Relaxed surfaces of SrNi2Ga5 (Immm)

Miller indices refer to the conventional cell with roughly a = 4.0 Å, b = 7.0 Å, c = 10.0 Å. A slab's termination, or an adsorbate's site, needn't be the most stable one. Unless it was free, the lattice is the bulk crystal's, which may come from another functional.

A (100) slab (25 Ga, 10 Ni and 5 Sr atoms), relaxed in r2SCAN:
40
Lattice="6.9445 0 0 0 9.8709 0 0 0 23.4083" pbc="T T F"
Ga 0 4.935 7.574
Sr 3.472 4.935 7.648
Ga 2.159 1.643 7.689
Ga 4.786 1.643 7.689
Ga 2.159 8.228 7.689
Ga 4.786 8.228 7.689
Ni 0 2.671 7.814
Ni 0 7.2 7.814
Ga 3.472 0 9.527
Sr 0 0 9.604
Ga 1.348 3.384 9.706
Ga 5.596 3.384 9.706
Ga 1.348 6.487 9.706
Ga 5.596 6.487 9.706
Ni 3.472 2.286 9.855
Ni 3.472 7.585 9.855
Ga 2.093 1.475 11.704
Ga 4.852 1.475 11.704
Ni 0 2.651 11.704
Ga 0 4.935 11.704
Sr 3.472 4.935 11.704
Ni 0 7.22 11.704
Ga 2.093 8.396 11.704
Ga 4.852 8.396 11.704
Ni 3.472 2.286 13.553
Ni 3.472 7.585 13.553
Ga 1.348 3.384 13.703
Ga 5.596 3.384 13.703
Ga 1.348 6.487 13.703
Ga 5.596 6.487 13.703
Sr 0 0 13.805
Ga 3.472 0 13.881
Ni 0 2.671 15.595
Ni 0 7.2 15.595
Ga 2.159 1.643 15.72
Ga 4.786 1.643 15.72
Ga 2.159 8.228 15.72
Ga 4.786 8.228 15.72
Ga 0 4.935 15.834
Sr 3.472 4.935 15.76

A (100) slab with CO added as an adsorbate (1 C, 25 Ga, 10 Ni, 1 O and 5 Sr atoms), relaxed in r2SCAN with the first 24 atoms held:
42
Lattice="6.9445 0 0 0 9.8709 0 0 0 23.4083" pbc="T T F"
Ga 0 4.935 6.324
Ga 2.159 1.643 6.439
Ga 4.786 1.643 6.439
Sr 3.472 4.935 6.398
Ga 2.159 8.228 6.439
Ga 4.786 8.228 6.439
Ni 0 2.671 6.564
Ni 0 7.2 6.564
Ga 3.472 0 8.277
Sr 0 0 8.354
Ga 1.348 3.384 8.456
Ga 5.596 3.384 8.456
Ga 1.348 6.487 8.456
Ga 5.596 6.487 8.456
Ni 3.472 2.286 8.605
Ni 3.472 7.585 8.605
Ga 2.093 1.475 10.454
Ga 4.852 1.475 10.454
Ni 0 2.651 10.454
Ga 0 4.935 10.454
Sr 3.472 4.935 10.454
Ni 0 7.22 10.454
Ga 2.093 8.396 10.454
Ga 4.852 8.396 10.454
Ni 3.474 2.284 12.311
Ni 3.473 7.559 12.285
Ga 1.35 3.348 12.452
Ga 5.594 3.353 12.452
Ga 1.32 6.549 12.507
Ga 5.624 6.545 12.507
Sr 0 9.856 12.51
Ga 3.465 9.864 12.477
Ni 6.941 2.602 14.335
Ga 4.791 1.522 14.447
Ga 0.006 4.887 14.414
Ga 2.18 8.332 14.43
Ga 4.758 8.342 14.425
Ga 2.151 1.528 14.452
Sr 3.471 4.907 14.469
Ni 6.938 7.203 14.578
C 6.932 7.422 16.308
O 6.928 7.56 17.45

A (100) slab with CO added as an adsorbate (1 C, 25 Ga, 10 Ni, 1 O and 5 Sr atoms), relaxed in r2SCAN with the first 24 atoms held:
42
Lattice="6.9445 0 0 0 9.8709 0 0 0 23.4083" pbc="T T F"
Ga 0 4.935 6.324
Ga 2.159 1.643 6.439
Ga 4.786 1.643 6.439
Sr 3.472 4.935 6.398
Ga 2.159 8.228 6.439
Ga 4.786 8.228 6.439
Ni 0 2.671 6.564
Ni 0 7.2 6.564
Ga 3.472 0 8.277
Sr 0 0 8.354
Ga 1.348 3.384 8.456
Ga 5.596 3.384 8.456
Ga 1.348 6.487 8.456
Ga 5.596 6.487 8.456
Ni 3.472 2.286 8.605
Ni 3.472 7.585 8.605
Ga 2.093 1.475 10.454
Ga 4.852 1.475 10.454
Ni 0 2.651 10.454
Ga 0 4.935 10.454
Sr 3.472 4.935 10.454
Ni 0 7.22 10.454
Ga 2.093 8.396 10.454
Ga 4.852 8.396 10.454
Ni 3.445 7.578 12.317
Ni 3.473 2.284 12.368
Ga 5.566 6.558 12.441
Ga 3.536 9.859 12.432
Sr 0.012 0.016 12.503
Ga 1.34 3.332 12.459
Ga 5.628 3.276 12.526
Ga 1.341 6.499 12.457
Ga 6.757 5.001 14.295
Ni 6.936 7.278 14.328
Ga 2.235 1.362 14.386
Ga 2.159 8.345 14.445
Ga 4.867 1.529 14.516
Ga 4.79 8.363 14.458
Ni 0.132 2.711 14.579
Sr 3.356 4.937 14.58
C 1.09 3.247 15.918
O 1.885 3.772 16.614
